Orthorhombic Cr3Al2Ga2 from first principles

Cr3Al2Ga2 was derived from Cr3Al2B2 (Cmmm; itself a constructed crystal) by replacing B by Ga.

Method
VASP relaxed the cell in PBEsol, with PBE PAW potentials (Al, Cr_pv, Ga_d), a 520 eV cutoff, Gaussian smearing of 0.1 eV. That geometry also served for r2SCAN (VASP) and MVS (VASP). A copy was also relaxed with the machine-learned potential PET-OMat-S.

Computing times, on virtual CPUs of a shared Intel Xeon server
Method | k-points | One run
PBEsol (VASP) | 12×12×12 | not given
r2SCAN (VASP) | 12×12×12 | not given
MVS (VASP) | 12×12×12 | not given
PET-OMat-S | n/a | under 1 s on 1 CPU
PBEsol+DMFT (w2dynamics) | 14×10×10 | 9.4 min on 8 CPUs
One run is the wall time to compute the 7-atom cell from scratch, at fixed geometry with those k-points, plus any analysis of its bands, orbitals and charges, which differs between methods. DMFT's k-points and times are for primitive cells, which can have fewer atoms, and one run covers its bands and all the iterations of its loop.

The cell's proportions changed by 42% as it relaxed. A machine-learned potential finds that this structure, once disturbed, distorts and gains at least 9 meV per atom. MVS is the meta-GGA “made very simple”, a forerunner of SCAN. The density of states is a broadened average over interpolated bands, and can be 20% or more from the value at the Fermi level itself. The spins were started parallel, and another order may lie lower.

Structure
data_Cr3Al2Ga2
_symmetry_space_group_name_H-M 'Cmmm'
_symmetry_Int_Tables_number 65
_cell_length_a 3.821
_cell_length_b 18.447
_cell_length_c 2.697
_cell_angle_alpha 90
_cell_angle_beta 90
_cell_angle_gamma 90
loop_
_atom_site_label
_atom_site_fract_x
_atom_site_fract_y
_atom_site_fract_z
Ga1 0 0.2916 0.5
Al1 0 0.4298 0.5
Cr1 0 0 0
Cr2 0 0.147 0

Stability
At 0 K, PET-OMat-S finds no imaginary vibration in a supercell of 56 atoms. In PBEsol it is unstable against its elements.

Properties
Property | Method and value
Formation energy (eV/atom) | PBEsol gives 0.110, PET-OMat-S gives 0.080
Spin moment per atom (μB) | PBEsol gives 0.75, r2SCAN gives 1.27, MVS gives 1.31
Volume per atom (Å³) | PBEsol gives 13.58, PET-OMat-S gives 14.25
Bulk modulus (GPa) | PET-OMat-S gives 138
Density of states at E_F (states/eV per atom) | PBEsol gives 0.92, r2SCAN gives 0.43, MVS gives 0.49

It has no band gap in PBEsol, and the states at the Fermi level are mainly Cr d. Dynamical mean-field theory (PBEsol+DMFT in w2dynamics; U = 4.5 eV and J = 0.7 eV on Cr d) describes the paramagnet at 600 K. Such results depend on U and J. The paramagnet is a bad metal, in which d electrons of Cr scatter too strongly to form quasiparticles, so it has no mass enhancement. It has unscreened d moments of up to 2.6 μB.